Relaxed structures from a DFT study of these cases:
- a Si vacancy with added 2 H near the interface of SiO2 on the polar faces of 4H-SiC
- a Si vacancy near the interface of SiO2 on the polar faces of 4H-SiC

They can include metastable forms and reference structures, such as a clean host or a free molecule. Learned potentials proposed many of the starting structures, and made any amorphous part.

A periodic cell (C91H10O63Si119, charge -1, net moment 1 μB), relaxed in HSE06:
283
Lattice="11.0972 0 0 -0.4268 11.089 0 -0.8096 0.6209 25.9901" pbc="T T T"
C 4.056 4.633 0.507
C 3.164 7.624 0.633
C 7.961 1.047 0.737
C 4.932 1.633 0.652
C 0.967 5.299 0.728
C 6.152 6.862 0.707
C 8.269 9.031 0.706
C 10.848 0.113 0.773
C 1.884 2.381 0.765
C 10.012 3.051 0.796
C 7.029 3.89 0.783
C 9.181 6.067 0.809
C 0.18 8.289 0.808
C 5.303 9.817 0.785
C 2.315 10.56 0.766
Si 3.625 2.897 1.24
Si 2.749 5.851 1.178
Si 5.733 5.128 1.3
Si 4.873 8.086 1.338
Si 7.031 10.326 1.279
Si 1.456 0.662 1.388
Si 6.595 2.175 1.358
Si 0.605 3.578 1.394
Si 8.734 4.319 1.398
Si -0.229 6.583 1.442
Si 7.851 7.321 1.354
Si 1.892 8.818 1.351
Si 9.978 9.499 1.382
Si 4.032 11.042 1.369
Si 9.63 1.365 1.506
C 2.749 5.842 3.124
C 6.592 2.15 3.238
C 3.619 2.897 3.161
C 5.725 5.11 3.196
C 7.874 7.318 3.232
C 4.875 8.071 3.216
C 1.903 8.805 3.233
C 7.032 10.312 3.192
C 4.033 11.035 3.242
C 1.466 0.668 3.261
C 9.6 1.387 3.335
C 0.617 3.608 3.265
C 8.734 4.355 3.265
C -0.223 6.57 3.289
C 9.997 9.52 3.257
Si 5.308 3.385 3.846
Si 2.34 4.124 3.824
Si 4.447 6.341 3.827
Si 6.589 8.57 3.838
Si 6.169 0.428 3.865
Si 3.182 1.179 3.858
Si 0.209 1.894 3.925
Si 8.296 2.632 3.895
Si 10.443 4.843 3.896
Si 7.436 5.593 3.856
Si 1.496 7.071 3.853
Si 9.581 7.803 3.889
Si 3.605 9.305 3.869
Si 0.616 10.026 3.882
Si 8.725 10.75 3.901
C 6.168 0.414 5.749
C 5.312 3.376 5.738
C 2.343 4.123 5.727
C 7.442 5.594 5.74
C 4.454 6.342 5.725
C 1.494 7.072 5.74
C 6.589 8.563 5.731
C 3.181 1.174 5.752
C 0.199 1.896 5.793
C 8.295 2.63 5.769
C 10.442 4.848 5.768
C 9.587 7.807 5.763
C 3.607 9.302 5.757
C 0.619 10.031 5.767
C 8.725 10.754 5.772
Si 1.48 0.668 6.405
Si 9.578 1.394 6.388
Si 6.584 2.133 6.381
Si 3.612 2.892 6.389
Si 0.64 3.628 6.382
Si 8.727 4.36 6.375
Si 5.729 5.106 6.358
Si 2.762 5.84 6.38
Si -0.214 6.578 6.371
Si 7.869 7.327 6.358
Si 4.885 8.066 6.38
Si 1.903 8.8 6.386
Si 10.009 9.531 6.4
Si 7.018 10.276 6.392
Si 4.032 11.027 6.387
C 8.732 4.356 8.246
C 5.729 5.105 8.228
C -0.208 6.582 8.239
C 7.871 7.332 8.22
C 1.479 0.672 8.288
C 9.576 1.391 8.253
C 6.58 2.12 8.257
C 3.614 2.887 8.28
C 0.646 3.628 8.252
C 2.759 5.838 8.264
C 4.888 8.06 8.279
C 1.9 8.802 8.26
C 10.009 9.537 8.277
C 7.021 10.278 8.269
C 4.027 11.024 8.268
Si 10.042 3.105 8.85
Si 6.992 3.853 8.838
Si 9.168 6.115 8.825
Si 7.875 0.911 8.922
Si 4.88 1.649 8.945
Si 1.911 2.403 8.926
Si 4.037 4.613 8.918
Si 1.056 5.345 8.911
Si 6.181 6.82 8.879
Si 3.173 7.566 8.905
Si 0.195 8.304 8.901
Si 8.293 9.043 8.905
Si 5.311 9.795 8.907
Si 2.331 10.521 8.916
Si -0.664 11.267 8.909
C 10.058 3.092 10.704
C 6.989 3.832 10.682
C 9.186 6.114 10.667
C 6.268 6.749 10.737
C 5.356 9.999 10.749
C 7.892 0.921 10.826
C 1.909 2.413 10.825
C 4.045 4.619 10.819
C 1.055 5.335 10.812
C 3.072 7.552 10.769
C 0.171 8.302 10.784
C 8.291 9.04 10.795
C 2.319 10.524 10.801
C -0.667 11.277 10.794
C 4.872 1.66 10.866
Si 8.736 4.353 11.089
H 5.596 7.477 11.194
H 4.007 7.902 11.212
Si 1.472 0.679 11.409
Si 6.609 2.154 11.449
Si 5.785 5.081 11.401
Si -0.247 6.559 11.394
Si 7.912 7.287 11.403
Si 1.865 8.804 11.426
Si 10.003 9.545 11.394
Si 9.593 1.429 11.455
Si 3.601 2.914 11.501
Si 0.605 3.624 11.455
Si 2.761 5.845 11.458
Si 7.032 10.272 11.472
Si 4.003 11 11.508
C 8.743 4.343 12.81
C 1.478 0.684 13.264
C 5.821 5.092 13.28
C 2.792 5.869 13.35
C -0.278 6.535 13.29
C 7.907 7.276 13.297
C 1.882 8.801 13.296
C 10.017 9.564 13.256
C 9.59 1.46 13.424
C 6.624 2.18 13.372
C 0.571 3.632 13.405
C 7.028 10.287 13.351
C 4.015 10.991 13.414
C 3.583 2.931 13.456
C 4.93 8.083 13.638
Si 10.198 4.798 13.835
Si 7.641 5.446 13.789
Si 9.603 7.818 13.843
Si 8.358 2.886 13.864
Si 4.571 6.355 13.942
Si 1.433 7.076 13.887
Si 0.622 10.045 13.88
Si 8.735 10.782 13.931
Si 6.169 0.431 13.962
Si 3.166 1.155 13.962
Si 0.229 1.881 13.99
Si 5.353 3.42 13.954
Si 2.257 4.214 14.032
Si 6.627 8.524 14.003
Si 3.585 9.196 14.068
C 8.727 4.406 15.124
H 1.27 7.125 15.336
O 9.607 7.963 15.475
O 0.644 10.229 15.523
O 6.062 0.471 15.584
O 2.944 1.046 15.593
O 5.517 3.564 15.595
O 4.732 6.057 15.574
O 7.073 8.577 15.627
O 8.788 10.538 15.564
O 0.425 1.668 15.655
O 1.997 4.482 15.655
O 3.19 9.021 15.701
Si 8.556 9.023 16.127
Si 1.525 0.546 16.21
H 8.713 4.444 16.209
Si 5.163 4.838 16.525
Si 6.208 0.783 17.14
H 10.388 1.759 17.064
Si 2.407 5.122 17.09
O 2.453 6.734 17.112
Si 3.035 8.256 17.118
O 7.445 1.801 17.333
O 3.862 4.502 17.432
O 4.884 1.508 17.75
O 6.254 5.21 17.659
O 8.825 8.969 17.701
O 4.51 8.221 17.777
O 1.23 11.474 17.814
O 10.02 1.572 17.938
O 6.047 10.447 17.874
O 2.033 9.046 18.127
O 1.496 4.58 18.321
Si 8.61 2.173 18.381
O 8.716 3.793 18.527
Si 5.565 9.089 18.611
O 8.942 6.497 18.718
Si 8.395 8.013 18.92
Si 1.462 10.312 18.945
O 6.784 8.1 18.992
Si 4.532 2.226 19.158
O 2.965 2.589 19.307
Si 5.855 5.035 19.252
O 5.441 3.496 19.491
Si 8.678 5.093 19.49
Si 1.867 3.712 19.646
H 4.82 5.962 19.7
O 0.05 10.055 19.68
O 8.185 1.469 19.778
O 4.866 9.548 19.986
O 7.201 5.244 20.131
O 0.506 3.024 20.192
O 2.504 10.651 20.165
O 4.952 1.152 20.281
O 9.025 8.611 20.272
O 9.763 4.874 20.663
Si 4.055 10.754 20.66
Si 10.072 9.702 20.825
O 2.42 4.661 20.872
Si 8.667 1.178 21.281
Si -0.532 3.616 21.294
O 9.233 10.988 21.337
O 9.527 2.477 21.744
O 1.052 6.705 21.766
O -0.255 9.017 22.078
O 7.338 0.952 22.202
Si 1.648 5.25 22.172
O 4.517 10.674 22.215
O 0.403 4.229 22.49
Si 0.189 7.639 22.764
Si 5.617 11.529 23.056
O 9.97 6.792 23.222
O 2.531 5.496 23.507
O 5.215 1.566 23.837
O 1.141 7.924 24.049
O 8.831 4.46 24.123
O 4.116 3.7 24.237
O 9.755 2.032 24.336
O 5.07 5.997 24.319
O 3.928 8.186 24.282
O 6.668 8.251 24.298
O 2.377 10.119 24.347
O 6.166 10.657 24.289
O -0.003 11.251 24.348
O 2.622 1.585 24.38
O 8.708 10.378 24.355
Si 9.59 5.876 24.488
Si 3.675 5.175 24.612
Si 4.076 2.204 24.759
Si 5.311 7.517 24.833
Si 2.434 8.565 24.776
Si 7.309 9.678 24.844
Si 1.496 11.324 24.917
Si 9.629 11.629 24.904
Si 8.795 3.122 25.066
O -0.1 5.669 25.306
O 7.444 2.146 25.351
O 8.549 6.76 25.367
H 0.992 3.011 25.662
H 6.25 4.499 25.68
H -0.648 8.865 25.705
H 4.464 10.449 25.683

A periodic cell (C91H10O63Si119, charge -2), relaxed in HSE06:
283
Lattice="11.0972 0 0 -0.4268 11.089 0 -0.8096 0.6209 25.9901" pbc="T T T"
C 4.059 4.633 0.507
C 3.167 7.623 0.632
C 7.964 1.046 0.736
C 4.936 1.631 0.651
C 0.97 5.298 0.728
C 6.155 6.861 0.706
C 8.272 9.03 0.705
C 10.851 0.112 0.773
C 1.887 2.38 0.765
C 10.015 3.051 0.796
C 7.033 3.889 0.782
C 9.184 6.066 0.809
C 0.182 8.288 0.807
C 5.306 9.816 0.783
C 2.318 10.56 0.766
Si 3.628 2.895 1.244
Si 2.752 5.85 1.183
Si 5.737 5.127 1.304
Si 4.876 8.085 1.342
Si 7.034 10.326 1.284
Si 1.46 0.661 1.392
Si 6.599 2.174 1.362
Si 0.608 3.577 1.397
Si 8.737 4.318 1.401
Si -0.226 6.583 1.444
Si 7.854 7.32 1.358
Si 1.894 8.817 1.355
Si 9.982 9.498 1.386
Si 4.036 11.041 1.372
Si 9.633 1.365 1.509
C 2.752 5.841 3.123
C 6.596 2.149 3.237
C 3.623 2.897 3.159
C 5.729 5.109 3.194
C 7.877 7.317 3.231
C 4.879 8.07 3.215
C 1.906 8.804 3.232
C 7.035 10.312 3.191
C 4.036 11.034 3.241
C 1.469 0.667 3.26
C 9.603 1.387 3.334
C 0.621 3.607 3.265
C 8.737 4.354 3.264
C -0.22 6.569 3.288
C 10 9.52 3.256
Si 2.344 4.123 3.829
Si 4.45 6.34 3.832
Si 6.592 8.569 3.844
Si 6.172 0.427 3.872
Si 3.186 1.178 3.864
Si 0.212 1.894 3.93
Si 8.299 2.63 3.901
Si 5.311 3.383 3.851
Si 10.447 4.842 3.9
Si 7.439 5.593 3.861
Si 1.499 7.07 3.857
Si 9.584 7.803 3.893
Si 3.609 9.304 3.875
Si 0.619 10.026 3.886
Si 8.728 10.749 3.906
C 6.172 0.412 5.75
C 5.316 3.375 5.738
C 2.347 4.122 5.726
C 7.445 5.593 5.739
C 4.457 6.341 5.721
C 1.497 7.071 5.739
C 6.593 8.562 5.729
C 3.185 1.173 5.751
C 0.202 1.896 5.792
C 8.298 2.629 5.77
C 10.445 4.848 5.768
C 9.591 7.807 5.762
C 3.611 9.3 5.754
C 0.622 10.031 5.766
C 8.728 10.754 5.771
Si 1.485 0.668 6.411
Si 9.58 1.392 6.396
Si 6.586 2.13 6.391
Si 3.616 2.89 6.396
Si 0.644 3.627 6.387
Si 8.729 4.359 6.381
Si 5.732 5.106 6.364
Si 2.767 5.84 6.385
Si -0.211 6.578 6.376
Si 7.871 7.327 6.364
Si 4.889 8.065 6.392
Si 1.909 8.8 6.39
Si 10.012 9.532 6.405
Si 7.019 10.273 6.406
Si 4.036 11.024 6.4
C 8.735 4.356 8.246
C 5.733 5.104 8.228
C -0.204 6.583 8.239
C 7.875 7.331 8.219
C 1.482 0.673 8.287
C 9.578 1.391 8.255
C 6.583 2.117 8.261
C 3.619 2.887 8.282
C 0.649 3.629 8.252
C 2.762 5.839 8.263
C 4.893 8.064 8.27
C 1.904 8.802 8.258
C 10.014 9.537 8.276
C 7.024 10.274 8.268
C 4.028 11.021 8.267
Si 6.992 3.85 8.843
Si 9.17 6.117 8.828
Si 7.874 0.901 8.937
Si 1.917 2.403 8.929
Si 10.045 3.104 8.853
Si 4.041 4.614 8.923
Si 1.062 5.347 8.914
Si 6.178 6.827 8.882
Si 3.186 7.571 8.906
Si 0.201 8.306 8.903
Si 8.292 9.046 8.909
Si 2.341 10.522 8.919
Si -0.66 11.268 8.912
Si 4.883 1.638 8.96
Si 5.316 9.803 8.977
C 10.066 3.1 10.705
C 6.992 3.835 10.685
C 9.19 6.117 10.667
C 6.268 6.749 10.739
C 7.91 0.927 10.833
C 1.913 2.417 10.825
C 4.046 4.627 10.82
C 1.062 5.339 10.812
C 3.079 7.553 10.769
C 0.177 8.306 10.784
C 8.293 9.046 10.792
C 5.343 9.928 10.758
C 2.329 10.529 10.797
C -0.66 11.281 10.793
C 4.866 1.675 10.873
Si 8.739 4.355 11.088
H 5.614 7.515 11.164
H 4.016 7.949 11.174
Si 1.485 0.677 11.404
Si 6.611 2.147 11.441
Si 5.787 5.087 11.404
Si -0.242 6.563 11.39
Si 7.91 7.297 11.397
Si 1.879 8.811 11.419
Si 9.999 9.548 11.387
Si 6.969 10.262 11.434
Si 9.596 1.433 11.45
Si 3.61 2.918 11.497
Si 0.612 3.627 11.453
Si 2.771 5.856 11.458
Si 4.063 10.966 11.467
C 8.746 4.343 12.809
C 1.483 0.683 13.262
C 5.824 5.088 13.288
C -0.273 6.535 13.288
C 7.909 7.276 13.297
C 1.887 8.8 13.294
C 10.02 9.564 13.251
C 7.026 10.282 13.341
C 9.596 1.46 13.422
C 6.629 2.176 13.37
C 0.575 3.631 13.405
C 2.794 5.866 13.352
C 4.023 10.984 13.404
C 3.587 2.929 13.456
C 4.93 8.066 13.686
Si 10.203 4.798 13.832
Si 7.644 5.447 13.786
Si 9.605 7.819 13.835
Si 3.178 1.145 13.947
Si 8.361 2.882 13.857
Si 5.359 3.411 13.949
Si 1.438 7.077 13.882
Si 0.625 10.043 13.871
Si 8.728 10.779 13.914
Si 6.171 0.42 13.95
Si 0.233 1.878 13.985
Si 2.263 4.21 14.027
Si 4.572 6.35 13.953
Si 6.624 8.525 14.001
Si 3.594 9.196 14.062
C 8.733 4.405 15.121
H 1.275 7.123 15.333
O 9.618 7.965 15.471
O 0.645 10.226 15.519
O 6.067 0.474 15.58
O 2.953 1.042 15.585
O 5.522 3.538 15.598
O 4.712 6.022 15.588
O 7.084 8.577 15.632
O 8.794 10.543 15.556
O 0.431 1.667 15.656
O 2.007 4.474 15.658
O 3.177 9.032 15.707
Si 8.567 9.027 16.114
Si 1.535 0.542 16.196
H 8.721 4.444 16.206
Si 5.163 4.807 16.525
Si 6.209 0.787 17.13
H 10.393 1.74 17.05
Si 2.419 5.114 17.087
O 2.464 6.726 17.124
Si 3.036 8.253 17.11
O 7.445 1.806 17.337
O 3.867 4.479 17.449
O 6.257 5.186 17.66
O 8.839 8.973 17.694
O 4.888 1.514 17.752
O 4.511 8.223 17.775
O 1.24 11.467 17.806
O 10.026 1.574 17.931
O 6.046 10.457 17.879
O 2.034 9.03 18.136
O 1.502 4.577 18.323
Si 8.617 2.173 18.374
O 8.726 3.792 18.534
Si 5.569 9.091 18.601
O 8.946 6.499 18.719
Si 8.402 8.019 18.907
Si 1.469 10.308 18.935
O 6.792 8.105 18.983
Si 4.535 2.225 19.162
O 2.966 2.58 19.322
Si 5.856 5.029 19.25
O 5.438 3.495 19.515
Si 8.68 5.095 19.488
Si 1.871 3.71 19.644
H 4.826 5.964 19.696
O 0.058 10.061 19.682
O 8.196 1.468 19.775
O 4.877 9.542 19.986
O 7.203 5.244 20.13
O 0.507 3.026 20.194
O 2.511 10.647 20.16
O 4.959 1.147 20.281
O 9.03 8.614 20.265
O 9.762 4.878 20.667
Si 4.062 10.748 20.654
Si 10.077 9.703 20.82
O 2.422 4.659 20.875
Si 8.672 1.178 21.278
Si -0.532 3.619 21.293
O 9.239 10.988 21.339
O 9.53 2.478 21.745
O 1.054 6.703 21.767
O -0.254 9.014 22.075
O 7.341 0.952 22.198
Si 1.651 5.248 22.173
O 4.522 10.67 22.212
O 0.403 4.229 22.491
Si 0.191 7.638 22.764
Si 5.62 11.529 23.052
O 9.972 6.791 23.222
O 2.534 5.494 23.508
O 5.216 1.565 23.832
O 1.145 7.924 24.046
O 8.836 4.458 24.121
O 4.118 3.699 24.235
O 9.758 2.031 24.336
O 5.071 5.997 24.316
O 3.93 8.185 24.281
O 6.668 8.253 24.296
O 2.377 10.117 24.346
O 6.17 10.658 24.285
O 0 11.252 24.348
O 2.627 1.582 24.378
O 8.711 10.378 24.354
Si 9.592 5.874 24.49
Si 3.678 5.173 24.616
Si 4.081 2.203 24.761
Si 5.313 7.516 24.835
Si 2.437 8.565 24.779
Si 7.311 9.679 24.846
Si 1.499 11.324 24.92
Si 9.632 11.629 24.907
Si 8.799 3.121 25.068
O 7.446 2.146 25.349
O -0.097 5.671 25.305
O 8.548 6.756 25.365
H 0.995 3.01 25.662
H 6.255 4.497 25.679
H -0.645 8.864 25.704
H 4.467 10.449 25.682
